Relaxed structures from a DFT study of gaseous SiMe3(acac); name: (acetylacetonato)trimethylsilane

They can include metastable forms and fragments. An ion may have rearranged or come apart. Learned potentials proposed many of the starting structures.

The cation of SiMe3(acac) (8 C, 16 H, 2 O and 1 Si atoms, charge +1, doublet), relaxed in ωB97X-D3(BJ):
27
pbc="F F F"
Si -0.874 -0.175 0.524
C -0.251 -3.64 0.531
H 0.696 -3.467 1.049
H -0.27 -3.637 -0.562
H -1.096 -4.06 1.082
C -0.707 -0.514 2.314
H -0.709 -1.597 2.505
H 0.221 -0.085 2.721
H -1.559 -0.069 2.854
C -2.333 -0.809 -0.377
H -2.397 -1.903 -0.289
H -2.294 -0.542 -1.444
H -3.25 -0.376 0.055
C -0.133 3.689 -0.301
C 0.094 2.219 -0.287
O -0.832 1.524 0.314
C 1.211 1.618 -0.873
C 1.407 0.236 -0.863
C 2.585 -0.419 -1.493
O 0.561 -0.585 -0.297
H -1.097 3.896 -0.792
H -0.217 4.047 0.738
H 0.672 4.226 -0.816
H 1.952 2.249 -1.361
H 3.264 0.308 -1.955
H 2.232 -1.136 -2.251
H 3.123 -0.999 -0.726

The anion of SiMe3(acac) (8 C, 16 H, 2 O and 1 Si atoms, charge -1, doublet), relaxed in ωB97X-D3(BJ):
27
pbc="F F F"
Si -0.555 -0.786 0.637
C -0.543 -2.746 0.621
H 0.258 -3.155 1.265
H -0.383 -3.143 -0.399
H -1.508 -3.144 0.993
C -0.831 -0.671 2.526
H -1.3 -1.578 2.941
H 0.163 -0.564 2.997
H -1.419 0.216 2.809
C -2.029 -0.561 -0.555
H -2.454 -1.512 -0.918
H -1.692 0.028 -1.425
H -2.825 0.024 -0.064
C -0.379 3.294 -0.247
C 0.122 1.877 -0.184
O -0.455 1.108 0.731
C 1.152 1.392 -0.992
C 1.609 0.077 -0.895
C 2.763 -0.478 -1.673
O 1.021 -0.833 -0.077
H -1.458 3.318 -0.493
H -0.268 3.791 0.736
H 0.164 3.887 -1.001
H 1.636 2.064 -1.708
H 3.21 0.29 -2.324
H 2.449 -1.333 -2.303
H 3.552 -0.861 -0.996

The neutral form of SiMe2(acac) (7 C, 13 H, 2 O and 1 Si atoms, doublet), relaxed in ωB97X-D3(BJ):
23
pbc="F F F"
Si 1.064 -0.111 0.719
C 2.734 -0.867 0.941
H 3.508 -0.085 0.995
H 2.773 -1.452 1.873
H 2.972 -1.535 0.101
C 0.57 1.037 2.089
H 1.276 1.877 2.176
H 0.539 0.51 3.056
H -0.432 1.449 1.892
C -2.338 -1.998 0.143
C -1.216 -1.058 -0.148
O -0.07 -1.319 0.573
C -1.254 -0.01 -1.066
C -0.193 0.842 -1.368
C -0.222 1.938 -2.381
O 1.02 0.705 -0.729
H -2.625 -1.951 1.208
H -2.036 -3.039 -0.064
H -3.22 -1.761 -0.47
H -2.191 0.149 -1.604
H -0.01 2.914 -1.911
H 0.553 1.776 -3.15
H -1.201 1.992 -2.876

The cation of SiMe2(acac) (7 C, 13 H, 2 O and 1 Si atoms, charge +1, singlet), relaxed in ωB97X-D3(BJ):
23
pbc="F F F"
Si 0.133 0.586 -1.223
C 1.532 0.154 -2.318
H 1.157 -0.249 -3.273
H 2.13 1.052 -2.544
H 2.191 -0.597 -1.858
C -1.083 1.82 -1.803
H -1.555 1.48 -2.739
H -1.874 1.994 -1.058
H -0.582 2.78 -2.01
C 1.213 1.1 2.606
C 0.568 0.446 1.437
O 0.738 1.065 0.297
C -0.167 -0.738 1.538
C -0.771 -1.344 0.434
C -1.556 -2.603 0.531
O -0.685 -0.839 -0.77
H 1.043 0.545 3.536
H 2.295 1.188 2.414
H 0.82 2.125 2.703
H -0.272 -1.206 2.515
H -2.576 -2.416 0.159
H -1.596 -2.985 1.557
H -1.104 -3.356 -0.134

The anion of SiMe2(acac) (7 C, 13 H, 2 O and 1 Si atoms, charge -1, singlet), relaxed in ωB97X-D3(BJ):
23
pbc="F F F"
Si 0.72 0.488 0.445
C 2.639 0.521 0.507
H 3.002 1.548 0.696
H 3.022 -0.127 1.316
H 3.072 0.174 -0.447
C 0.318 1.12 2.2
H 1.193 1.218 2.866
H -0.415 0.442 2.67
H -0.167 2.108 2.114
C -0.322 -3.013 -1.135
C -0.336 -1.572 -0.714
O 0.596 -1.255 0.224
C -1.144 -0.591 -1.181
C -0.897 0.728 -0.541
C -1.997 1.753 -0.586
O 0.426 1.333 -0.979
H -0.451 -3.666 -0.254
H 0.644 -3.277 -1.599
H -1.129 -3.219 -1.856
H -1.898 -0.796 -1.955
H -1.748 2.637 0.027
H -2.186 2.116 -1.621
H -2.941 1.33 -0.199
